Relaxed structures from a DFT study of one Y atom on free-standing pristine monolayer 1H-MoSe2

They can include metastable forms and reference structures, such as a clean host or a free molecule. Learned potentials proposed many of the starting structures, and made any amorphous part.

A slab (Mo27Se54Y, net moment 1 μB), relaxed in r2SCAN+rVV10:
82
Lattice="14.8664 8.5831 0 -14.8664 8.5831 0 0 0 17" pbc="T T F"
Se 1.657 0.958 5.846
Se -8.261 6.676 5.845
Se -4.957 6.676 5.845
Se 1.65 6.676 5.846
Se 4.954 6.676 5.846
Se -6.609 9.537 5.845
Se 3.302 9.537 5.846
Se 9.903 9.54 5.846
Se -1.653 12.391 5.845
Se -3.305 3.814 5.854
Se -0.001 3.814 5.854
Se 3.304 3.813 5.851
Se 6.612 3.818 5.85
Se -11.565 6.677 5.854
Se -1.653 6.67 5.85
Se 8.259 6.677 5.854
Se 11.573 6.683 5.899
Se -9.913 9.54 5.851
Se -3.302 9.536 5.851
Se -0.004 9.536 5.851
Se 6.606 9.54 5.851
Se 13.213 9.524 5.899
Se -4.955 12.399 5.854
Se 1.649 12.399 5.855
Se 4.948 12.401 5.85
Se 8.255 12.396 5.851
Se -0.013 15.266 5.899
Mo 0.03 1.912 7.519
Mo 3.303 1.908 7.514
Mo -8.263 4.77 7.506
Mo -4.961 4.773 7.507
Mo -1.653 4.767 7.514
Mo 1.654 4.773 7.507
Mo 4.957 4.77 7.506
Mo 8.259 4.77 7.514
Mo -9.907 7.631 7.507
Mo -6.609 7.63 7.503
Mo -3.305 7.627 7.506
Mo -0.002 7.627 7.506
Mo 3.302 7.63 7.504
Mo 6.6 7.631 7.507
Mo -13.196 7.654 7.518
Mo 9.891 7.654 7.519
Mo -8.258 10.492 7.506
Mo -4.959 10.485 7.507
Mo -1.653 10.491 7.513
Mo 1.652 10.485 7.507
Mo 4.951 10.492 7.506
Mo 8.257 10.491 7.513
Mo 11.529 10.495 7.518
Mo -3.291 13.323 7.519
Mo -0.015 13.323 7.519
Mo 3.301 13.353 7.514
Mo 13.213 7.63 7.574
Se -1.653 1.002 9.226
Se 1.662 0.96 9.195
Se -6.614 3.821 9.166
Se -3.316 3.829 9.171
Se 0.01 3.829 9.172
Se 3.307 3.821 9.167
Se 6.605 3.814 9.166
Se -11.546 6.679 9.172
Se -8.256 6.676 9.163
Se -4.96 6.68 9.164
Se -1.653 6.677 9.166
Se 1.653 6.68 9.164
Se 4.95 6.676 9.164
Se 8.24 6.679 9.172
Se 11.52 6.653 9.224
Se -9.905 9.538 9.166
Se -6.611 9.533 9.164
Se -3.308 9.53 9.166
Se 0.001 9.53 9.166
Se 3.304 9.533 9.164
Se 6.599 9.538 9.166
Se 9.898 9.544 9.195
Se -4.963 12.382 9.171
Se -1.653 12.384 9.196
Se 1.657 12.382 9.171
Se 4.955 12.398 9.166
Se 0.04 15.235 9.225
Y 13.214 7.631 11.155

A slab (Mo27Se54Y, net moment 1 μB), relaxed in r2SCAN+rVV10:
82
Lattice="14.8664 8.5831 0 -14.8664 8.5831 0 0 0 17" pbc="T T F"
Se -6.622 3.823 5.957
Se -3.302 3.823 5.979
Se 3.301 3.823 5.979
Se 6.621 3.823 5.957
Se -1.648 6.648 5.973
Se 1.647 6.649 5.973
Se -8.286 6.686 5.973
Se -4.964 6.678 5.952
Se 4.962 6.679 5.952
Se 8.284 6.686 5.973
Se -9.906 9.531 5.979
Se -6.602 9.542 5.952
Se -3.303 9.529 5.952
Se -0.001 9.52 5.957
Se 3.301 9.529 5.952
Se 6.6 9.543 5.952
Se 9.904 9.531 5.979
Se -4.935 12.415 5.973
Se -1.661 12.396 5.98
Se 1.659 12.396 5.979
Se 4.933 12.415 5.973
Se -1.637 0.944 6.117
Se 1.635 0.945 6.117
Se -0.001 3.748 6.069
Se -11.621 6.709 6.069
Se 11.619 6.709 6.069
Se -0.001 15.277 6.117
Mo -3.369 1.944 7.644
Mo 3.367 1.944 7.644
Mo -8.268 4.773 7.624
Mo -4.973 4.781 7.618
Mo 4.972 4.781 7.618
Mo 8.266 4.773 7.624
Mo -6.611 7.635 7.613
Mo -3.308 7.624 7.613
Mo -0.001 7.621 7.624
Mo 3.306 7.625 7.613
Mo 6.609 7.635 7.613
Mo -8.24 10.499 7.618
Mo -4.95 10.49 7.613
Mo -1.655 10.469 7.618
Mo 1.653 10.469 7.618
Mo 4.948 10.49 7.613
Mo 8.238 10.499 7.618
Mo -0.001 13.278 7.644
Mo -1.663 4.772 7.665
Mo 1.661 4.772 7.665
Mo -9.903 7.637 7.665
Mo 9.901 7.637 7.665
Mo -3.303 13.341 7.665
Mo 3.3 13.34 7.665
Mo -0.001 1.894 7.795
Mo -13.228 7.636 7.795
Mo 13.225 7.636 7.795
Se -6.622 3.822 9.277
Se 6.62 3.823 9.277
Se -3.351 3.859 9.305
Se 3.349 3.859 9.305
Se -8.238 6.673 9.292
Se -4.965 6.687 9.272
Se -1.662 6.696 9.292
Se 1.66 6.696 9.292
Se 4.963 6.687 9.272
Se 8.236 6.674 9.292
Se -6.594 9.539 9.272
Se -3.31 9.524 9.272
Se -0.001 9.521 9.277
Se 3.308 9.524 9.272
Se 6.592 9.539 9.272
Se -9.85 9.555 9.306
Se 9.848 9.555 9.306
Se -1.668 12.336 9.305
Se 1.666 12.336 9.306
Se -4.969 12.38 9.292
Se 4.967 12.38 9.292
Se -0.001 3.876 9.36
Se -11.511 6.645 9.359
Se 11.508 6.645 9.36
Se -1.82 1.049 9.483
Se 1.818 1.05 9.483
Se -0.001 15.066 9.484
Y -0.001 0 11.048

A slab (Mo27Se54Y, net moment 1 μB), relaxed in r2SCAN+rVV10:
82
Lattice="14.8664 8.5831 0 -14.8664 8.5831 0 0 0 17" pbc="T T F"
Se -3.307 3.816 5.88
Se 3.32 3.801 5.885
Se 1.664 6.642 5.889
Se -8.241 6.665 5.867
Se -4.94 6.673 5.871
Se -1.641 6.673 5.87
Se 4.97 6.659 5.877
Se 8.283 6.672 5.876
Se -13.168 9.509 5.9
Se -9.88 9.524 5.874
Se -6.583 9.532 5.863
Se -3.284 9.535 5.866
Se 0.015 9.517 5.876
Se 3.314 9.516 5.868
Se 6.619 9.52 5.866
Se 9.919 9.528 5.871
Se -8.243 12.394 5.873
Se -4.934 12.398 5.868
Se -1.631 12.392 5.876
Se 1.663 12.384 5.872
Se 4.972 12.378 5.862
Se 8.269 12.385 5.871
Se 0.019 15.25 5.884
Se 3.33 15.236 5.873
Se -3.269 15.264 5.889
Se -1.615 0.978 5.957
Se -0.004 3.77 5.958
Mo -4.959 4.77 7.534
Mo 4.974 4.756 7.54
Mo -9.885 7.614 7.531
Mo -6.591 7.626 7.523
Mo -3.286 7.635 7.53
Mo 0.008 7.612 7.541
Mo 3.32 7.617 7.534
Mo 6.623 7.619 7.53
Mo 9.93 7.63 7.541
Mo -11.512 10.481 7.546
Mo -8.225 10.482 7.527
Mo -4.934 10.488 7.523
Mo -1.636 10.482 7.529
Mo 1.668 10.475 7.528
Mo 4.968 10.473 7.523
Mo 8.263 10.472 7.53
Mo -6.587 13.345 7.528
Mo -3.285 13.343 7.533
Mo 0.02 13.34 7.539
Mo 3.327 13.325 7.526
Mo 6.618 13.338 7.523
Mo 1.685 16.171 7.544
Mo 0.113 1.841 7.605
Mo -1.706 4.806 7.552
Mo 1.692 4.751 7.564
Mo 11.505 10.518 7.552
Mo -1.615 16.185 7.563
Se -3.336 3.833 9.216
Se 3.34 3.797 9.219
Se -0.01 3.854 9.213
Se -8.235 6.661 9.182
Se -4.949 6.683 9.185
Se -1.653 6.702 9.212
Se 1.675 6.675 9.2
Se 4.975 6.668 9.192
Se 8.274 6.665 9.188
Se -9.851 9.519 9.194
Se -6.578 9.53 9.183
Se -3.29 9.539 9.187
Se 0.016 9.528 9.188
Se 3.319 9.526 9.186
Se 6.612 9.523 9.187
Se 9.889 9.524 9.211
Se 13.176 9.523 9.215
Se -8.23 12.388 9.189
Se -4.938 12.389 9.186
Se -1.636 12.384 9.191
Se 1.674 12.377 9.188
Se 4.975 12.375 9.183
Se 8.256 12.388 9.185
Se -3.291 15.238 9.199
Se 0.033 15.234 9.219
Se 3.348 15.214 9.193
Se -13.082 9.458 9.293
Y 0.097 1.851 11.138

A slab (Mo27Se54Y, net moment 1 μB), relaxed in r2SCAN+rVV10:
82
Lattice="14.8664 8.5831 0 -14.8664 8.5831 0 0 0 17" pbc="T T F"
Se 6.595 3.813 6.321
Se 3.28 3.983 6.276
Se -8.125 6.572 6.276
Se -4.9 6.625 6.34
Se 4.939 6.75 6.34
Se -6.615 9.527 6.321
Se 1.574 1.165 6.379
Se -3.273 3.731 6.446
Se -1.64 6.679 6.385
Se 1.617 6.741 6.38
Se 8.27 6.669 6.377
Se -10.001 9.485 6.395
Se 6.616 9.546 6.385
Se -3.305 9.55 6.377
Se 3.246 9.605 6.446
Se 8.298 12.335 6.38
Se -4.925 12.416 6.426
Se 3.447 15.087 6.379
Se -0.047 3.826 6.451
Se 9.959 9.506 6.464
Se -0.003 9.594 6.464
Se 4.941 12.352 6.451
Se 13.235 9.38 6.672
Se -1.593 12.486 6.653
Se 1.526 12.494 6.672
Se -3.198 15.266 6.653
Se 0.385 15.481 7.564
Mo 3.252 2.204 7.995
Mo -4.939 4.74 8.04
Mo 8.212 4.746 8.025
Mo 1.648 4.848 8.042
Mo 4.951 4.83 7.976
Mo -9.68 7.437 7.995
Mo -6.556 7.595 7.976
Mo -3.307 7.618 8.018
Mo 6.596 7.632 8.018
Mo 3.287 7.658 8.04
Mo -12.209 8.211 8.003
Mo -8.287 10.475 7.964
Mo -4.999 10.462 8.025
Mo 6.674 13.309 8.042
Mo -1.669 4.805 8.084
Mo 9.828 7.606 8.119
Mo -0.02 7.652 8.069
Mo -1.714 10.431 8.119
Mo 4.979 10.458 8.084
Mo 8.268 10.463 8.069
Mo -0.073 2.014 8.199
Mo 1.626 10.495 8.188
Mo 11.553 10.466 8.188
Mo 3.36 13.235 8.198
Mo -3.383 13.306 8.218
Mo 13.076 7.61 8.551
Mo -0.087 13.242 8.551
Se -9.987 9.493 9.539
Se -6.671 9.504 9.641
Se -8.32 12.36 9.641
Se 3.346 4.001 9.71
Se -8.077 6.619 9.71
Se 8.147 6.624 9.714
Se -4.938 6.664 9.669
Se -1.683 6.711 9.719
Se 1.646 6.725 9.713
Se 4.954 6.697 9.669
Se -3.405 9.466 9.714
Se 6.622 9.493 9.719
Se -5.104 12.312 9.744
Se 8.299 12.368 9.713
Se -3.324 3.859 9.756
Se -0.013 3.97 9.769
Se -0.048 9.49 9.784
Se 3.331 9.497 9.756
Se 9.846 9.519 9.784
Se 5.083 12.309 9.769
Se 1.726 1.351 9.856
Se -11.183 6.542 9.856
Se 11.226 6.61 9.917
Se -1.878 12.139 9.917
Se -1.696 1.072 9.972
Se 1.732 12.301 9.972
Y 1.193 15.949 10.312
Se -0.961 14.704 10.724

A slab (Mo27Se54Y, net moment 1 μB), relaxed in r2SCAN+rVV10:
82
Lattice="14.8664 8.5831 0 -14.8664 8.5831 0 0 0 17" pbc="T T F"
Se -0.447 15.002 6.595
Se 3.295 4.082 6.725
Se -8.033 6.535 6.726
Se 1.687 1.131 6.839
Se -3.282 3.781 6.841
Se 6.566 3.825 6.84
Se -0.011 3.86 6.841
Se -11.391 6.618 6.84
Se -4.893 6.619 6.832
Se 11.381 6.607 6.824
Se -1.651 6.677 6.829
Se 8.182 6.656 6.825
Se 1.614 6.763 6.833
Se 4.938 6.759 6.832
Se -6.619 9.496 6.84
Se -3.36 9.48 6.825
Se 6.608 9.537 6.829
Se 9.903 9.495 6.839
Se -0.041 9.551 6.839
Se 3.285 9.573 6.841
Se -5.043 12.348 6.837
Se -1.803 12.276 6.824
Se 8.316 12.322 6.833
Se 4.989 12.366 6.842
Se -9.902 9.542 6.865
Se 13.187 9.486 6.859
Se 1.593 12.4 6.859
Mo -0.068 1.966 8.499
Mo 3.305 2.418 8.498
Mo -4.924 4.72 8.499
Mo -1.652 4.788 8.499
Mo 8.193 4.76 8.499
Mo 1.646 4.875 8.499
Mo 4.934 4.866 8.499
Mo -9.468 7.377 8.499
Mo 12.977 7.55 8.5
Mo -6.534 7.562 8.499
Mo -3.295 7.596 8.499
Mo 9.802 7.582 8.499
Mo -0.034 7.662 8.499
Mo 3.277 7.681 8.499
Mo 6.582 7.654 8.499
Mo -11.604 8.56 8.498
Mo -4.996 10.438 8.499
Mo -1.747 10.42 8.5
Mo 8.27 10.445 8.499
Mo -8.235 10.505 8.498
Mo 1.618 10.502 8.5
Mo 4.972 10.48 8.5
Mo 11.555 10.456 8.499
Mo -0.189 13.186 8.5
Mo -3.417 13.287 8.499
Mo 3.321 13.264 8.5
Mo 6.696 13.294 8.499
Y 1.074 15.877 8.5
Se -9.902 9.542 10.132
Se 13.187 9.486 10.14
Se 1.593 12.401 10.14
Se 1.688 1.132 10.157
Se -3.282 3.781 10.158
Se 6.566 3.825 10.158
Se -0.011 3.86 10.157
Se -11.39 6.619 10.158
Se -4.893 6.619 10.167
Se 11.381 6.607 10.175
Se -1.651 6.677 10.17
Se 8.182 6.656 10.174
Se 1.614 6.763 10.165
Se 4.938 6.758 10.167
Se -6.62 9.497 10.158
Se -3.36 9.48 10.174
Se 6.609 9.537 10.17
Se 9.903 9.495 10.16
Se -0.041 9.551 10.16
Se 3.285 9.572 10.158
Se -5.043 12.347 10.161
Se -1.803 12.276 10.176
Se 8.315 12.322 10.166
Se 4.989 12.366 10.157
Se 3.295 4.081 10.272
Se -8.033 6.536 10.272
Se -0.447 15.002 10.405

A slab (Mo27Se54Y, net moment 1 μB), relaxed in r2SCAN+rVV10:
82
Lattice="14.8664 8.5831 0 -14.8664 8.5831 0 0 0 17" pbc="T T F"
Se -3.31 14.57 6.047
Se -5.072 12.32 7.028
Se 6.562 3.818 7.117
Se -8.242 6.679 7.08
Se -4.939 6.688 7.071
Se -1.631 6.666 7.122
Se 1.661 6.669 7.123
Se 4.936 6.651 7.115
Se 8.204 6.715 7.141
Se -6.644 9.529 7.065
Se -3.294 9.53 7.064
Se 0.032 9.515 7.086
Se 3.347 9.518 7.074
Se 6.636 9.516 7.125
Se 10.063 9.514 7.087
Se -1.473 12.354 7.086
Se 1.707 12.404 7.141
Se 4.984 12.395 7.087
Se 8.286 12.377 7.095
Se -3.278 3.833 7.188
Se 0.024 3.832 7.226
Se 3.282 3.786 7.193
Se -11.533 6.68 7.16
Se -9.951 9.552 7.157
Se -13.245 9.517 7.349
Se -1.597 1.032 7.432
Se -0.025 15.299 7.458
Mo 11.797 7.613 7.68
Mo -3.313 13.266 8.536
Mo -8.231 4.768 8.738
Mo 8.234 4.78 8.744
Mo -6.588 7.64 8.73
Mo -3.298 7.648 8.741
Mo 1.714 10.448 8.74
Mo -4.978 10.464 8.713
Mo -1.638 10.476 8.732
Mo 4.981 10.49 8.747
Mo -4.97 4.818 8.761
Mo -1.644 4.824 8.848
Mo 1.672 4.828 8.845
Mo 4.943 4.772 8.807
Mo -9.839 7.621 8.786
Mo 0.013 7.644 8.77
Mo 3.312 7.635 8.765
Mo 6.539 7.612 8.806
Mo -8.254 10.486 8.767
Mo 8.29 10.488 8.787
Mo 3.385 13.331 8.797
Mo -3.367 2.036 8.945
Mo 9.602 7.779 8.924
Mo -11.544 10.492 8.89
Mo 0.101 13.235 8.892
Mo 0.065 2.101 9.043
Mo -13.026 7.553 8.968
Y -1.079 16.481 9.796
Se 11.46 6.648 10.043
Se -4.918 12.401 10.312
Se -6.617 3.834 10.414
Se -8.181 6.664 10.412
Se -4.955 6.728 10.407
Se -1.658 6.764 10.447
Se -6.587 9.536 10.403
Se 3.346 9.529 10.417
Se -3.311 9.554 10.386
Se 0.014 9.557 10.403
Se 6.599 9.551 10.425
Se -8.241 12.384 10.425
Se -1.709 12.387 10.36
Se 5.032 12.372 10.425
Se 3.328 3.847 10.508
Se -3.379 3.996 10.499
Se -11.334 6.61 10.521
Se 8.11 6.605 10.541
Se 4.905 6.675 10.464
Se 1.667 6.756 10.457
Se -9.841 9.524 10.473
Se 1.792 12.252 10.454
Se 0.052 4.035 10.595
Se -13.151 9.521 10.609
Se 9.826 9.64 10.585
Se -1.718 1.564 10.953
Se 0.554 14.858 10.95

A slab (Mo27Se54Y, net moment 1 μB), relaxed in r2SCAN+rVV10:
82
Lattice="14.8664 8.5831 0 -14.8664 8.5831 0 0 0 17" pbc="T T F"
Se 0.967 14.708 6.275
Y -1.188 15.951 6.689
Se 1.698 1.077 7.029
Se -1.73 12.306 7.03
Se -1.723 1.354 7.146
Se 11.186 6.547 7.146
Se -11.222 6.615 7.084
Se 1.881 12.143 7.084
Se 3.327 3.864 7.245
Se 0.015 3.975 7.232
Se -9.844 9.524 7.218
Se -3.329 9.502 7.245
Se 0.05 9.495 7.218
Se -5.081 12.315 7.233
Se -3.343 4.005 7.293
Se -8.145 6.629 7.288
Se 8.08 6.625 7.293
Se -4.951 6.702 7.333
Se -1.644 6.73 7.289
Se 1.685 6.716 7.283
Se 4.941 6.669 7.334
Se -6.62 9.498 7.283
Se 3.407 9.471 7.288
Se 5.107 12.317 7.257
Se -8.296 12.374 7.289
Se -6.544 3.781 7.361
Se 6.673 9.508 7.361
Se 9.988 9.499 7.462
Mo -13.073 7.614 8.449
Mo 0.09 13.246 8.449
Mo 0.075 2.02 8.803
Mo -11.551 10.471 8.813
Mo -1.624 10.5 8.813
Mo -3.358 13.24 8.803
Mo 3.385 13.311 8.783
Mo 1.671 4.811 8.918
Mo -9.826 7.611 8.883
Mo 0.022 7.657 8.933
Mo 1.716 10.435 8.883
Mo -8.266 10.468 8.933
Mo -4.977 10.463 8.918
Mo -3.25 2.207 9.007
Mo 4.941 4.745 8.962
Mo 8.195 4.731 8.96
Mo -8.21 4.751 8.976
Mo -4.949 4.835 9.026
Mo -1.646 4.852 8.96
Mo 9.684 7.443 9.007
Mo -6.593 7.637 8.984
Mo 3.31 7.623 8.984
Mo 6.559 7.6 9.027
Mo -3.285 7.663 8.962
Mo 12.217 8.212 9.001
Mo 5.001 10.467 8.976
Mo 8.289 10.48 9.039
Se -0.379 15.484 9.438
Se -13.233 9.384 10.329
Se -1.523 12.499 10.329
Se 1.596 12.491 10.348
Se 3.201 15.271 10.348
Se -9.957 9.511 10.538
Se 0.005 9.599 10.538
Se -1.571 1.169 10.624
Se 3.275 3.736 10.556
Se 0.05 3.831 10.551
Se -8.268 6.674 10.625
Se -1.615 6.746 10.622
Se 1.642 6.684 10.617
Se 10.002 9.491 10.608
Se -6.613 9.551 10.617
Se -3.244 9.611 10.556
Se 3.307 9.555 10.625
Se -8.296 12.34 10.622
Se -4.939 12.357 10.552
Se 4.927 12.421 10.576
Se -3.444 15.091 10.624
Se -6.593 3.819 10.681
Se -3.278 3.987 10.725
Se 4.902 6.63 10.662
Se 8.128 6.578 10.726
Se -4.937 6.755 10.662
Se 6.617 9.532 10.681

A slab (Mo27Se54Y, net moment 1 μB), relaxed in r2SCAN+rVV10:
82
Lattice="14.8664 8.5831 0 -14.8664 8.5831 0 0 0 17" pbc="T T F"
Se 0.444 15.005 6.594
Se -3.299 4.086 6.728
Se 8.029 6.54 6.729
Se -1.691 1.137 6.842
Se -6.569 3.829 6.843
Se 3.28 3.785 6.843
Se 0.008 3.865 6.844
Se -11.383 6.611 6.825
Se 4.89 6.623 6.834
Se 11.387 6.623 6.842
Se -8.184 6.66 6.827
Se 1.648 6.681 6.831
Se -4.94 6.763 6.834
Se -1.616 6.767 6.835
Se -9.905 9.499 6.841
Se -6.611 9.542 6.831
Se 3.357 9.484 6.827
Se 6.617 9.501 6.843
Se -3.288 9.577 6.843
Se 0.038 9.555 6.841
Se -8.318 12.326 6.835
Se 1.8 12.279 6.825
Se -4.992 12.37 6.844
Se 5.04 12.352 6.839
Se -13.19 9.49 6.861
Se 9.899 9.546 6.868
Se -1.596 12.404 6.861
Mo 0.065 1.971 8.501
Mo -3.309 2.422 8.501
Mo 4.921 4.724 8.502
Mo 8.167 4.715 8.501
Mo -8.196 4.764 8.502
Mo 1.65 4.793 8.502
Mo -4.937 4.871 8.502
Mo -1.649 4.879 8.502
Mo 9.465 7.381 8.501
Mo -12.98 7.554 8.501
Mo -9.805 7.587 8.501
Mo 3.292 7.6 8.502
Mo 6.531 7.567 8.502
Mo -6.585 7.659 8.502
Mo -3.279 7.686 8.502
Mo 0.031 7.666 8.502
Mo 11.602 8.564 8.501
Mo -8.273 10.45 8.502
Mo 1.745 10.424 8.501
Mo 4.993 10.442 8.502
Mo -11.558 10.46 8.501
Mo -4.975 10.485 8.502
Mo -1.62 10.506 8.501
Mo 8.231 10.51 8.501
Mo 0.185 13.19 8.501
Mo -3.323 13.268 8.501
Mo 3.414 13.291 8.501
Y -1.074 15.882 8.499
Se -13.19 9.49 10.141
Se 9.899 9.546 10.135
Se -1.596 12.404 10.141
Se -1.691 1.136 10.16
Se -6.569 3.829 10.16
Se 3.28 3.785 10.16
Se 0.008 3.864 10.159
Se -11.384 6.611 10.177
Se 4.89 6.623 10.169
Se 11.388 6.623 10.16
Se -8.185 6.66 10.176
Se 1.648 6.681 10.172
Se -4.94 6.763 10.169
Se -1.616 6.767 10.168
Se -9.905 9.499 10.162
Se -6.611 9.542 10.172
Se 3.357 9.484 10.176
Se 6.617 9.501 10.16
Se -3.288 9.577 10.16
Se 0.038 9.555 10.162
Se -8.318 12.326 10.168
Se 1.8 12.28 10.177
Se -4.992 12.371 10.159
Se 5.04 12.352 10.164
Se -3.298 4.085 10.275
Se 8.03 6.54 10.274
Se 0.443 15.006 10.406
